Relaxed point defects in Hf2N4C (P-3m1)

Each is one defect in a periodic cell, named by the atoms that it adds and removes. Nearby atoms may have rearranged, and its site needn't be the most stable one. Unless it was free, the lattice is the bulk crystal's, which may come from another functional.

One N vacancy (C9Hf18N35, charge +3), loosely relaxed in r2SCAN+rVV10:
62
Lattice="5.2558 -3.0345 -8.029 0 6.0689 -8.029 5.2558 3.0345 8.029" pbc="T T T"
N 5.245 3.104 -13.143
C 5.257 3.203 -11.928
N 5.277 3.28 -10.676
Hf 3.385 3.974 -9.458
Hf 7.145 3.97 -9.464
Hf 5.26 0.992 -9.37
N 5.258 -1.014 -8.871
N 3.493 2.003 -8.899
N 7.03 2.002 -8.893
N 1.736 5.056 -8.9
N 8.792 5.053 -8.891
N 3.687 4.148 -7.388
N 6.819 4.155 -7.397
N 5.255 1.014 -7.182
Hf 5.257 -1.012 -6.667
Hf 3.527 2.056 -6.742
Hf 6.989 2.056 -6.745
Hf 1.805 5.051 -6.748
Hf 8.718 5.051 -6.745
Hf 5.262 5.05 -6.433
N 1.931 3.137 -5.296
N 8.566 3.144 -5.297
N 5.249 3.061 -5.236
N 6.972 6.047 -5.229
N 3.519 6.053 -5.241
N 3.549 -0.018 -5.124
N 6.928 -0.024 -5.115
C 1.845 3.084 -4.064
C 8.67 3.083 -4.067
C 5.257 3.032 -4.008
C 3.502 6.069 -4.013
C 7.006 6.065 -4.001
C 3.651 -0.078 -3.909
C 6.86 -0.079 -3.899
N 1.758 3.031 -2.836
N 5.266 3.024 -2.78
N 8.771 3.023 -2.841
N 3.499 6.077 -2.784
N 7.017 6.068 -2.773
N 3.74 -0.126 -2.661
N 6.815 -0.125 -2.646
Hf 5.261 1.16 -1.43
Hf 1.734 1.028 -1.337
Hf 8.777 1.022 -1.338
Hf 3.505 4.044 -1.315
Hf 7.008 4.05 -1.317
Hf 5.26 7.082 -1.318
N 3.502 2.039 -0.867
N 7.019 2.046 -0.863
N 5.255 5.057 -0.829
N 5.258 0.793 0.637
N 1.753 1.01 0.856
N 8.757 1.009 0.855
N 3.485 4.028 0.887
N 7.027 4.035 0.879
N 5.26 7.107 0.883
Hf 3.535 1.975 1.279
Hf 6.985 1.983 1.284
Hf 5.259 5.054 1.306
N 5.254 2.809 2.73
C 5.256 2.924 3.961
N 5.257 3.037 5.187

One N vacancy (C9Hf18N35, charge -3), loosely relaxed in r2SCAN+rVV10:
62
Lattice="5.2558 -3.0345 -8.029 0 6.0689 -8.029 5.2558 3.0345 8.029" pbc="T T T"
C 5.269 3.594 -12.184
N 5.322 3.237 -10.878
N 5.25 -1.027 -9.385
Hf 5.211 1.02 -9.369
Hf 3.555 4.046 -9.395
Hf 6.907 3.993 -9.44
N 3.476 2.048 -8.877
N 6.993 1.977 -8.904
N 8.723 4.991 -8.867
N 1.763 5.057 -8.868
N 5.26 5.103 -8.831
N 5.217 0.901 -7.229
N 3.532 4.034 -7.164
N 6.949 3.985 -7.163
Hf 6.934 1.939 -6.759
Hf 3.536 1.977 -6.742
Hf 8.739 5.01 -6.714
Hf 1.756 5.056 -6.703
Hf 5.258 5.068 -6.711
Hf 5.272 -1.35 -5.905
N 1.705 3.03 -5.294
N 8.805 3.023 -5.296
N 3.579 6.097 -5.252
N 3.399 0.093 -5.182
N 7.066 0.136 -5.19
N 5.218 2.921 -5.205
N 6.937 6.069 -5.247
C 1.9 3.057 -4.076
C 8.672 3.16 -4.078
C 3.472 0.034 -3.955
C 6.992 0.016 -3.963
C 5.261 2.954 -3.981
C 3.529 6.054 -4.024
C 6.988 6.073 -4.019
N 2.096 3.062 -2.874
N 8.539 3.283 -2.872
N 5.304 2.995 -2.75
N 3.51 6.013 -2.799
N 7.01 6.081 -2.792
N 3.513 0.031 -2.727
N 7.006 0.001 -2.732
Hf 1.753 1.018 -1.263
Hf 5.277 1.03 -1.272
Hf 3.499 4.042 -1.329
Hf 7.012 4.051 -1.324
Hf 5.257 7.078 -1.307
Hf 8.783 0.958 -1.239
N 5.257 5.051 -0.851
N 3.517 2.019 -0.806
N 7.058 2.018 -0.827
N 3.494 4.043 0.821
N 7 4.034 0.836
N 8.874 1.008 0.894
N 1.656 1.061 0.877
N 5.281 1.059 0.863
N 5.256 7.086 0.866
Hf 3.477 2.03 1.312
Hf 7.073 2.019 1.309
Hf 5.249 5.048 1.332
N 5.222 3.101 2.742
C 5.226 2.888 3.958
N 5.225 2.68 5.157

One N vacancy (C9Hf18N35, charge +1), relaxed in r2SCAN+rVV10:
62
Lattice="5.2558 -3.0345 -8.029 0 6.0689 -8.029 5.2558 3.0345 8.029" pbc="T T T"
C 5.223 3.057 -12.479
N 5.25 3.037 -11.299
Hf 5.256 0.967 -9.352
Hf 3.469 4.07 -9.354
Hf 7.052 4.074 -9.353
N 3.532 2.036 -8.942
N 6.982 2.039 -8.942
N 5.261 5.028 -8.944
N 5.26 -1.025 -8.829
N 1.747 5.061 -8.83
N 8.774 5.065 -8.826
N 5.254 1.031 -7.205
N 3.524 4.032 -7.207
N 6.988 4.037 -7.207
Hf 5.255 -0.96 -6.685
Hf 3.514 2.021 -6.706
Hf 7.002 2.025 -6.709
Hf 1.806 5.025 -6.69
Hf 5.258 5.044 -6.709
Hf 8.711 5.026 -6.682
N 3.521 0.039 -5.23
N 6.975 0.043 -5.23
N 1.796 3.037 -5.23
N 5.246 3.034 -5.234
N 8.701 3.041 -5.23
N 3.523 6.023 -5.229
N 6.983 6.023 -5.23
C 3.49 0.027 -4
C 7.025 0.026 -4.001
C 1.77 3.011 -4
C 5.252 3.036 -4.003
C 8.744 3.009 -4
C 3.533 6.067 -4
C 6.979 6.065 -4
N 3.462 0.009 -2.77
N 7.072 0.002 -2.772
N 1.741 2.99 -2.77
N 5.258 3.038 -2.77
N 8.789 2.982 -2.771
N 3.537 6.112 -2.77
N 6.981 6.109 -2.771
Hf 1.746 1.011 -1.293
Hf 5.253 1.015 -1.31
Hf 8.764 1.013 -1.292
Hf 3.501 4.051 -1.308
Hf 7.007 4.05 -1.31
Hf 5.255 7.092 -1.291
N 3.489 2.015 -0.81
N 7.022 2.015 -0.812
N 5.257 5.078 -0.81
N 5.254 0.994 0.85
N 7.02 4.057 0.85
N 8.788 0.994 0.943
N 3.489 4.054 0.853
N 1.719 0.992 0.95
N 5.257 7.121 0.952
Hf 3.502 2.017 1.346
Hf 7.012 2.019 1.345
Hf 5.256 5.06 1.347
N 5.252 3.034 2.807
C 5.261 3.033 4.039
N 5.27 3.032 5.27

One N vacancy (C9Hf18N35, charge -1), loosely relaxed in r2SCAN+rVV10:
62
Lattice="5.2558 -3.0345 -8.029 0 6.0689 -8.029 5.2558 3.0345 8.029" pbc="T T T"
C 5.386 3.623 -12.51
N 5.635 3.402 -11.379
Hf 6.989 4.039 -9.397
Hf 5.266 0.868 -9.284
Hf 3.409 4.059 -9.3
N 3.623 2.011 -9.024
N 6.944 2.007 -8.963
N 5.231 5.056 -8.97
N 8.741 5.012 -8.868
N 5.238 -1.131 -8.791
N 1.733 5.136 -8.829
N 5.223 0.964 -7.157
N 6.915 3.959 -7.24
N 3.6 4.051 -7.197
Hf 3.462 2.038 -6.773
Hf 6.98 1.982 -6.716
Hf 1.832 4.966 -6.722
Hf 8.623 4.99 -6.744
Hf 5.275 5.063 -6.727
Hf 5.253 -1.042 -6.631
N 3.443 0.029 -5.228
N 7.032 0.069 -5.222
N 1.818 3.037 -5.249
N 5.231 2.986 -5.227
N 8.62 3.065 -5.223
N 3.55 5.986 -5.228
N 6.943 5.993 -5.205
C 3.428 0.023 -3.998
C 7.057 0.074 -3.993
C 1.762 2.975 -4.019
C 5.251 3.01 -4
C 8.734 2.988 -4
C 3.544 6.013 -3.999
C 6.951 6.045 -3.977
N 3.421 0.011 -2.77
N 7.07 0.056 -2.767
N 1.709 2.922 -2.793
N 8.849 2.913 -2.777
N 5.272 3.034 -2.766
N 3.53 6.044 -2.77
N 6.966 6.098 -2.746
Hf 1.754 1.022 -1.281
Hf 5.271 1.038 -1.293
Hf 8.738 0.974 -1.277
Hf 3.476 4.051 -1.304
Hf 7.002 4.119 -1.273
Hf 5.298 7.065 -1.216
N 3.502 2.025 -0.812
N 7.035 2.041 -0.817
N 5.191 5.036 -0.824
N 5.251 1.02 0.852
N 7.01 3.98 0.856
N 3.505 4.075 0.854
N 1.756 0.974 0.978
N 8.768 0.953 0.966
N 5.188 7.187 1.028
Hf 3.507 2.045 1.333
Hf 7.017 2.007 1.348
Hf 5.316 5.094 1.299
N 5.241 3.048 2.806
C 5.248 3.011 4.04
N 5.256 2.976 5.267

One N vacancy (C9Hf18N35, charge +2, atomic moments summing to 0.6 μB), loosely relaxed in r2SCAN+rVV10:
62
Lattice="5.2558 -3.0345 -8.029 0 6.0689 -8.029 5.2558 3.0345 8.029" pbc="T T T"
N 5.254 3.065 -13.207
C 5.261 3.145 -11.986
N 5.273 3.212 -10.743
Hf 5.258 1.002 -9.359
Hf 3.464 4.021 -9.399
Hf 7.056 4.019 -9.403
N 5.256 -1.013 -8.873
N 3.502 2.022 -8.894
N 7.021 2.02 -8.894
N 8.768 5.049 -8.892
N 1.756 5.053 -8.897
N 3.641 4.123 -7.305
N 6.864 4.128 -7.312
N 5.258 1.016 -7.185
Hf 5.256 -1.013 -6.682
Hf 3.521 2.045 -6.732
Hf 6.998 2.047 -6.737
Hf 8.73 5.046 -6.738
Hf 1.788 5.053 -6.737
Hf 5.26 5.051 -6.458
N 1.87 3.102 -5.283
N 8.628 3.109 -5.284
N 3.525 -0.002 -5.183
N 6.973 -0.007 -5.181
N 5.252 3.05 -5.23
N 3.505 6.063 -5.235
N 6.979 6.052 -5.226
C 1.814 3.067 -4.05
C 8.697 3.069 -4.052
C 3.607 -0.052 -3.962
C 6.915 -0.052 -3.959
C 5.258 3.017 -4
C 3.487 6.078 -4.004
C 7.019 6.073 -3.996
N 1.755 3.031 -2.821
N 5.264 2.999 -2.773
N 8.767 3.028 -2.823
N 3.481 6.088 -2.776
N 7.039 6.083 -2.769
N 3.683 -0.096 -2.722
N 6.87 -0.091 -2.716
Hf 5.258 1.065 -1.37
Hf 1.741 1.021 -1.326
Hf 8.77 1.017 -1.328
Hf 3.507 4.045 -1.319
Hf 7.011 4.045 -1.319
Hf 5.259 7.081 -1.322
N 3.511 2.023 -0.866
N 7.007 2.025 -0.862
N 5.259 5.057 -0.849
N 5.257 0.846 0.721
N 1.754 1.012 0.848
N 8.753 1.007 0.853
N 3.49 4.035 0.858
N 7.022 4.038 0.855
N 5.259 7.098 0.856
Hf 3.527 1.991 1.292
Hf 6.989 1.993 1.294
Hf 5.259 5.054 1.295
N 5.256 2.884 2.746
C 5.257 2.96 3.978
N 5.258 3.037 5.207

One N vacancy (C9Hf18N35, charge -2, atomic moments summing to 0.6 μB), loosely relaxed in r2SCAN+rVV10:
62
Lattice="5.2558 -3.0345 -8.029 0 6.0689 -8.029 5.2558 3.0345 8.029" pbc="T T T"
C 5.288 3.643 -12.194
N 5.315 3.264 -10.953
Hf 3.543 4.047 -9.377
Hf 6.938 4.021 -9.411
N 5.255 -1.063 -9.318
Hf 5.224 0.965 -9.347
N 3.512 2.034 -8.886
N 6.971 1.991 -8.912
N 1.768 5.041 -8.853
N 8.728 5.012 -8.861
N 5.257 5.097 -8.842
N 5.229 0.852 -7.195
N 3.528 4.024 -7.173
N 6.962 3.999 -7.181
Hf 3.542 1.967 -6.738
Hf 6.947 1.951 -6.749
Hf 1.752 5.042 -6.71
Hf 8.75 5.024 -6.718
Hf 5.257 5.063 -6.708
Hf 5.269 -1.3 -6.003
N 1.709 3.042 -5.287
N 8.783 3.023 -5.293
N 3.385 0.083 -5.179
N 7.087 0.139 -5.19
N 5.227 2.938 -5.22
N 3.544 6.072 -5.246
N 6.965 6.054 -5.239
C 1.874 3.057 -4.065
C 8.674 3.124 -4.07
C 3.441 0.053 -3.951
C 7.031 0.056 -3.961
C 5.255 2.958 -3.993
C 3.516 6.049 -4.017
C 7.005 6.062 -4.01
N 2.041 3.055 -2.856
N 8.564 3.215 -2.856
N 5.285 2.986 -2.762
N 3.504 6.027 -2.79
N 7.024 6.074 -2.782
N 3.489 0.042 -2.725
N 7.025 0.019 -2.734
Hf 1.756 1.005 -1.282
Hf 5.264 1.03 -1.269
Hf 8.768 0.976 -1.264
Hf 3.489 4.045 -1.329
Hf 7.02 4.049 -1.327
Hf 5.25 7.073 -1.315
N 5.258 5.049 -0.864
N 3.502 2.015 -0.801
N 7.039 2.022 -0.818
N 3.487 4.05 0.819
N 7.007 4.048 0.833
N 1.656 1.049 0.9
N 5.268 1.046 0.876
N 8.859 1.026 0.891
N 5.253 7.079 0.859
Hf 3.478 2.035 1.321
Hf 7.061 2.029 1.313
Hf 5.247 5.05 1.324
N 5.228 3.1 2.736
C 5.246 2.893 3.953
N 5.265 2.692 5.155

One Hf vacancy (C9Hf17N36, charge -4), loosely relaxed in r2SCAN+rVV10:
62
Lattice="5.2558 -3.0345 -8.029 0 6.0689 -8.029 5.2558 3.0345 8.029" pbc="T T T"
N 5.262 2.593 -13.143
C 5.255 2.86 -11.959
N 5.251 3.103 -10.741
N 5.25 -1.008 -9.35
Hf 3.515 4.059 -9.318
Hf 6.999 4.057 -9.324
Hf 5.253 1.03 -9.206
N 3.48 2.035 -8.868
N 7.034 2.032 -8.884
N 1.751 5.043 -8.875
N 8.77 5.033 -8.881
N 5.26 5.06 -8.817
N 5.251 1.084 -7.165
N 7.018 4.042 -7.16
N 3.499 4.051 -7.15
Hf 3.501 1.988 -6.704
Hf 7.009 1.983 -6.714
Hf 1.718 5.081 -6.71
Hf 5.261 5.058 -6.701
Hf 8.795 5.074 -6.709
N 1.682 3.003 -5.321
N 8.817 2.999 -5.321
N 5.26 3.09 -5.216
N 6.96 6.049 -5.21
N 3.53 6.065 -5.22
N 3.126 0.228 -5.114
N 7.393 0.23 -5.114
C 1.88 3.099 -4.107
C 8.638 3.118 -4.106
C 5.262 3.036 -3.993
C 3.498 6.08 -3.996
C 7.009 6.073 -3.987
C 3.356 0.087 -3.93
C 7.161 0.094 -3.93
N 2.078 3.196 -2.912
N 8.453 3.244 -2.912
N 5.265 2.989 -2.767
N 3.473 6.09 -2.77
N 7.055 6.095 -2.761
N 3.57 -0.042 -2.715
N 6.951 -0.032 -2.714
Hf 5.256 1.006 -1.292
Hf 3.507 4.05 -1.349
Hf 7.002 4.059 -1.342
Hf 5.26 7.084 -1.346
Hf 1.754 1.022 -1.188
Hf 8.747 1.011 -1.161
N 5.255 5.061 -0.914
N 3.525 2.039 -0.847
N 6.993 2.047 -0.844
N 3.523 4.059 0.775
N 6.986 4.059 0.781
N 5.256 7.06 0.778
N 1.803 0.987 0.859
N 5.255 1.02 0.872
N 8.701 0.982 0.873
Hf 3.468 2.043 1.32
Hf 7.038 2.045 1.327
Hf 5.258 5.057 1.299
N 5.245 3.112 2.704
C 5.269 2.892 3.919
N 5.295 2.665 5.111

One Hf vacancy (C9Hf17N36, charge -3, atomic moments summing to 0.7 μB), loosely relaxed in r2SCAN+rVV10:
62
Lattice="5.2558 -3.0345 -8.029 0 6.0689 -8.029 5.2558 3.0345 8.029" pbc="T T T"
N 5.257 2.622 -13.166
C 5.255 2.873 -11.978
N 5.257 3.095 -10.756
Hf 5.253 1.065 -9.262
Hf 3.516 4.059 -9.335
Hf 6.999 4.055 -9.336
N 5.257 -1.013 -9.056
N 3.473 2.046 -8.893
N 7.044 2.041 -8.901
N 1.754 5.023 -8.901
N 8.767 5.018 -8.901
N 5.26 5.061 -8.82
N 5.259 1.09 -7.213
N 3.492 4.05 -7.155
N 7.017 4.043 -7.159
Hf 3.513 1.987 -6.716
Hf 7.002 1.989 -6.716
Hf 1.722 5.094 -6.72
Hf 5.256 5.059 -6.716
Hf 8.788 5.079 -6.717
N 1.691 3.01 -5.261
N 8.803 3.013 -5.257
N 3.488 6.088 -5.253
N 5.253 3.052 -5.247
N 6.985 6.065 -5.244
N 3.148 0.215 -5.138
N 7.37 0.221 -5.135
C 3.368 0.083 -3.951
C 1.748 3.028 -4.035
C 5.26 3.034 -4.022
C 8.769 3.039 -4.03
C 3.494 6.08 -4.027
C 7.01 6.071 -4.019
C 7.155 0.09 -3.947
N 5.268 3.023 -2.795
N 1.816 3.053 -2.807
N 8.723 3.073 -2.801
N 3.508 6.067 -2.8
N 7.03 6.074 -2.792
N 3.567 -0.034 -2.731
N 6.965 -0.027 -2.725
Hf 5.255 1.007 -1.306
Hf 3.513 4.056 -1.346
Hf 7.001 4.057 -1.341
Hf 5.258 7.079 -1.344
Hf 1.799 0.992 -1.242
Hf 8.714 0.991 -1.228
N 3.539 2.047 -0.873
N 6.977 2.047 -0.866
N 5.261 5.061 -0.906
N 1.807 0.989 0.805
N 8.687 0.972 0.82
N 3.52 4.061 0.776
N 6.989 4.061 0.783
N 5.255 7.066 0.779
N 5.252 1.027 0.872
Hf 3.465 2.036 1.312
Hf 7.043 2.038 1.314
Hf 5.257 5.061 1.288
N 5.249 3.099 2.766
C 5.264 3.04 3.992
N 5.279 2.967 5.219

One C vacancy (C8Hf18N36, charge -4), loosely relaxed in r2SCAN+rVV10:
62
Lattice="5.2558 -3.0345 -8.029 0 6.0689 -8.029 5.2558 3.0345 8.029" pbc="T T T"
N 5.255 3.031 -13.727
N 5.257 3.037 -10.371
Hf 5.253 1.177 -9.376
Hf 3.646 3.972 -9.37
Hf 6.862 3.969 -9.376
N 5.262 -1.025 -8.916
N 1.74 5.065 -8.926
N 8.775 5.063 -8.918
N 3.413 1.974 -8.796
N 7.099 1.974 -8.799
N 5.259 5.168 -8.794
N 5.251 1.03 -7.146
N 3.518 4.038 -7.131
N 6.99 4.037 -7.143
Hf 5.26 -1.169 -6.684
Hf 3.503 2.019 -6.713
Hf 7.001 2.022 -6.72
Hf 1.615 5.127 -6.688
Hf 5.257 5.061 -6.716
Hf 8.899 5.129 -6.683
N 3.445 -0.036 -5.239
N 7.046 -0.048 -5.241
N 1.682 3.01 -5.24
N 5.256 3.03 -5.223
N 8.812 3.011 -5.242
N 3.499 6.149 -5.238
N 6.997 6.137 -5.241
C 3.515 -0.017 -4.014
C 6.997 -0.023 -4.014
C 5.264 3.028 -4
C 1.74 3.051 -4.015
C 8.773 3.055 -4.016
C 3.495 6.076 -4.013
C 7.016 6.063 -4.016
N 3.574 0.023 -2.788
N 6.957 0.02 -2.788
N 5.276 3.027 -2.774
N 1.81 3.071 -2.789
N 8.724 3.081 -2.789
N 3.513 6.001 -2.787
N 7.014 5.99 -2.791
Hf 1.752 1.015 -1.317
Hf 5.258 1.042 -1.313
Hf 8.769 1.011 -1.312
Hf 3.523 4.036 -1.311
Hf 6.991 4.036 -1.311
Hf 5.255 7.079 -1.315
N 3.527 2.035 -0.873
N 6.994 2.035 -0.871
N 5.256 5.026 -0.87
N 1.842 1.056 0.765
N 8.674 1.059 0.767
N 5.255 6.971 0.762
N 5.255 1.045 0.868
N 3.52 4.033 0.871
N 6.984 4.033 0.871
Hf 3.52 2.032 1.31
Hf 6.994 2.03 1.312
Hf 5.255 5.028 1.311
N 5.237 3.042 2.77
C 5.249 3.041 3.997
N 5.258 3.039 5.22

One C vacancy (C8Hf18N36, charge -3, atomic moments summing to 0.7 μB), loosely relaxed in r2SCAN+rVV10:
62
Lattice="5.2558 -3.0345 -8.029 0 6.0689 -8.029 5.2558 3.0345 8.029" pbc="T T T"
N 5.246 3.038 -13.615
N 5.259 3.037 -10.412
Hf 5.257 1.172 -9.4
Hf 3.64 3.971 -9.401
Hf 6.866 3.972 -9.401
N 5.255 -1.002 -8.913
N 1.759 5.054 -8.92
N 8.757 5.052 -8.916
N 3.425 1.978 -8.797
N 7.092 1.979 -8.8
N 5.255 5.152 -8.795
N 5.251 1.029 -7.15
N 3.514 4.043 -7.142
N 6.995 4.039 -7.145
Hf 5.265 -1.084 -6.703
Hf 3.494 2.019 -6.709
Hf 7.012 2.017 -6.713
Hf 1.684 5.089 -6.712
Hf 5.261 5.063 -6.71
Hf 8.826 5.087 -6.708
N 3.459 -0.027 -5.251
N 8.795 3.02 -5.251
N 7.035 -0.031 -5.249
N 1.695 3.019 -5.249
N 5.25 3.031 -5.213
N 3.49 6.126 -5.249
N 7.001 6.12 -5.25
C 3.519 -0.011 -4.023
C 6.994 -0.013 -4.02
C 5.26 3.029 -3.99
C 1.748 3.051 -4.021
C 8.762 3.054 -4.023
C 3.495 6.066 -4.021
C 7.019 6.06 -4.022
N 3.566 0.024 -2.798
N 6.964 0.022 -2.794
N 5.274 3.027 -2.761
N 1.811 3.065 -2.796
N 8.721 3.071 -2.797
N 3.518 6.005 -2.796
N 7.016 6.001 -2.797
Hf 1.746 1.015 -1.313
Hf 5.259 1.036 -1.311
Hf 8.77 1.007 -1.315
Hf 3.522 4.036 -1.308
Hf 6.991 4.039 -1.309
Hf 5.256 7.083 -1.315
N 3.518 2.027 -0.856
N 7.006 2.027 -0.854
N 5.258 5.041 -0.853
N 1.794 1.034 0.784
N 8.722 1.036 0.784
N 5.252 7.026 0.781
N 5.254 1.044 0.87
N 3.527 4.032 0.87
N 6.982 4.026 0.873
Hf 3.506 2.023 1.316
Hf 7.006 2.018 1.316
Hf 5.259 5.046 1.318
N 5.24 3.041 2.786
C 5.252 3.039 4.012
N 5.26 3.037 5.238

One interstitial N atom (C9Hf18N37, charge +1), loosely relaxed in r2SCAN+rVV10:
64
Lattice="5.2558 -3.0345 -8.029 0 6.0689 -8.029 5.2558 3.0345 8.029" pbc="T T T"
N 5.165 3.023 -13.305
C 5.307 2.969 -12.088
N 5.465 2.924 -10.869
Hf 7.099 3.932 -9.577
Hf 5.317 1.096 -9.314
Hf 3.374 4.099 -9.342
N 5.218 -0.935 -8.891
N 7.186 1.931 -8.883
N 3.519 2.081 -8.904
N 5.319 4.951 -8.856
N 1.648 5.122 -8.892
N 8.706 5.064 -8.913
N 5.683 3.78 -8.033
N 5.292 1.055 -7.158
N 6.878 4.049 -7.21
N 3.327 4.158 -7.181
Hf 8.687 5.063 -6.761
Hf 5.21 -0.973 -6.719
Hf 7.11 1.932 -6.72
Hf 3.539 2.123 -6.743
Hf 1.605 5.113 -6.717
Hf 5.1 5.081 -6.488
N 7.05 0.07 -5.259
N 8.585 3.082 -5.298
N 3.543 -0.061 -5.204
N 1.635 3.073 -5.237
N 5.06 3.156 -5.199
N 6.968 6.026 -5.222
N 3.459 6.132 -5.241
C 8.627 3.061 -4.063
C 3.589 -0.093 -3.978
C 7.02 0.021 -4.033
C 1.731 3.012 -4.011
C 5.17 3.044 -3.979
C 3.519 6.107 -4.018
C 7.013 6.092 -3.994
N 6.992 -0.047 -2.805
N 5.28 2.947 -2.761
N 1.833 2.96 -2.786
N 8.673 3.038 -2.837
N 3.577 6.078 -2.796
N 7.039 6.151 -2.768
N 3.632 -0.122 -2.743
Hf 8.757 1.037 -1.35
Hf 5.293 0.963 -1.274
Hf 1.706 1.074 -1.32
Hf 3.625 3.96 -1.316
Hf 7.061 4.03 -1.319
Hf 5.214 7.087 -1.325
N 5.332 5.051 -0.86
N 3.536 1.945 -0.824
N 6.997 2.016 -0.827
N 8.755 0.999 0.822
N 5.164 7.075 0.824
N 5.272 0.97 0.878
N 1.706 1.073 0.854
N 3.611 3.992 0.862
N 7.087 4.05 0.858
Hf 3.514 1.991 1.322
Hf 7.012 2.022 1.342
Hf 5.33 5.052 1.312
N 5.336 3.023 2.784
C 5.269 3.068 4.012
N 5.199 3.108 5.239

One interstitial N atom (C9Hf18N37, charge -1), loosely relaxed in r2SCAN+rVV10:
64
Lattice="5.2558 -3.0345 -8.029 0 6.0689 -8.029 5.2558 3.0345 8.029" pbc="T T T"
N 4.842 3.299 -13.219
N 6.249 2.484 -12.79
C 5.371 2.988 -11.966
N 5.145 3.111 -10.704
Hf 5.266 1.052 -9.368
Hf 3.559 4.036 -9.385
Hf 7 4.052 -9.369
N 5.274 -1.001 -8.896
N 3.495 2.013 -8.868
N 7.032 2.031 -8.877
N 1.793 5.057 -8.925
N 5.277 5.101 -8.87
N 8.777 5.07 -8.895
N 5.27 1.026 -7.197
N 3.555 4.038 -7.169
N 7.021 4.057 -7.197
Hf 5.241 -1.008 -6.713
Hf 3.506 2.004 -6.72
Hf 7.023 2.032 -6.721
Hf 1.824 5.034 -6.692
Hf 5.289 5.09 -6.719
Hf 8.766 5.095 -6.711
N 3.481 0.019 -5.285
N 7.019 0.015 -5.261
N 8.765 3.045 -5.261
N 6.997 6.108 -5.285
N 1.845 2.801 -5.242
N 5.319 3.015 -5.244
N 3.768 6.126 -5.243
C 3.514 0.037 -4.054
C 6.999 6.072 -4.054
C 7.02 -0.001 -4.033
C 1.811 2.929 -4.022
C 5.272 3.047 -4.019
C 8.782 3.055 -4.032
C 3.644 6.102 -4.022
N 7.022 -0.01 -2.803
N 3.545 0.059 -2.827
N 1.773 3.05 -2.798
N 5.229 3.078 -2.789
N 8.794 3.061 -2.803
N 6.995 6.036 -2.827
N 3.524 6.084 -2.798
Hf 8.772 1.031 -1.352
Hf 1.757 1.016 -1.315
Hf 5.255 1.039 -1.345
Hf 3.513 4.065 -1.329
Hf 7.003 4.071 -1.345
Hf 5.275 7.11 -1.315
N 7.013 2.041 -0.913
N 3.494 2.038 -0.849
N 5.255 5.092 -0.847
N 8.737 1.043 0.773
N 5.267 1.052 0.796
N 6.992 4.046 0.796
N 3.52 4.057 0.843
N 1.754 0.997 0.878
N 5.288 7.12 0.881
Hf 3.517 2.029 1.311
Hf 7.01 2.043 1.274
Hf 5.27 5.071 1.315
N 5.265 3.044 2.762
C 5.273 3.045 3.992
N 5.276 3.048 5.221

One interstitial N atom (C9Hf18N37, charge -3), loosely relaxed in r2SCAN+rVV10:
64
Lattice="5.2558 -3.0345 -8.029 0 6.0689 -8.029 5.2558 3.0345 8.029" pbc="T T T"
N 4.879 3.195 -13.201
C 5.687 3.032 -12.106
N 5.346 3.15 -10.809
Hf 7.009 4.018 -9.363
Hf 3.573 4.054 -9.422
Hf 5.268 1.037 -9.345
N 1.765 5.044 -9.041
N 5.267 -1.011 -8.876
N 3.525 2.04 -8.89
N 5.26 5.104 -8.852
N 7.005 2.015 -8.797
N 8.769 5.093 -8.845
N 5.247 0.994 -7.154
N 3.489 4.052 -7.174
N 7.014 4.076 -7.095
Hf 5.228 -1.075 -6.657
Hf 3.503 2.033 -6.733
Hf 7.004 2.039 -6.698
Hf 1.783 5.098 -6.577
Hf 5.212 5.128 -6.634
Hf 8.821 5.13 -6.619
N 3.422 0.043 -5.282
N 6.994 6.187 -5.279
N 7.002 -0.023 -5.226
N 1.768 2.822 -5.214
N 5.213 2.995 -5.227
N 8.803 3.015 -5.225
N 3.844 6.172 -5.193
N 1.732 5.757 -4.519
C 3.516 0.056 -4.057
C 3.036 6.049 -4.084
C 7.001 6.073 -4.059
C 7.013 0.016 -3.998
C 1.762 2.942 -3.996
C 5.22 3.043 -4.002
C 8.805 3.044 -3.999
N 3.602 0.085 -2.834
N 7.021 0.07 -2.773
N 1.757 3.052 -2.77
N 5.239 3.08 -2.774
N 8.799 3.065 -2.771
N 7.008 5.956 -2.837
N 3.393 6.187 -2.791
Hf 5.201 7.102 -1.393
Hf 1.758 1.008 -1.292
Hf 5.256 1.035 -1.323
Hf 8.762 1.029 -1.318
Hf 3.486 4.088 -1.319
Hf 7.007 4.092 -1.337
N 7.009 2.069 -0.894
N 5.233 5.087 -0.86
N 3.504 2.041 -0.846
N 5.288 1.066 0.795
N 8.722 1.059 0.792
N 7.001 4.084 0.787
N 1.758 1.009 0.851
N 3.509 4.041 0.876
N 5.298 7.104 0.873
Hf 7.011 2.066 1.291
Hf 5.255 5.085 1.297
Hf 3.532 1.975 1.365
N 5.303 3.072 2.749
C 5.243 3.077 3.976
N 5.184 3.097 5.201
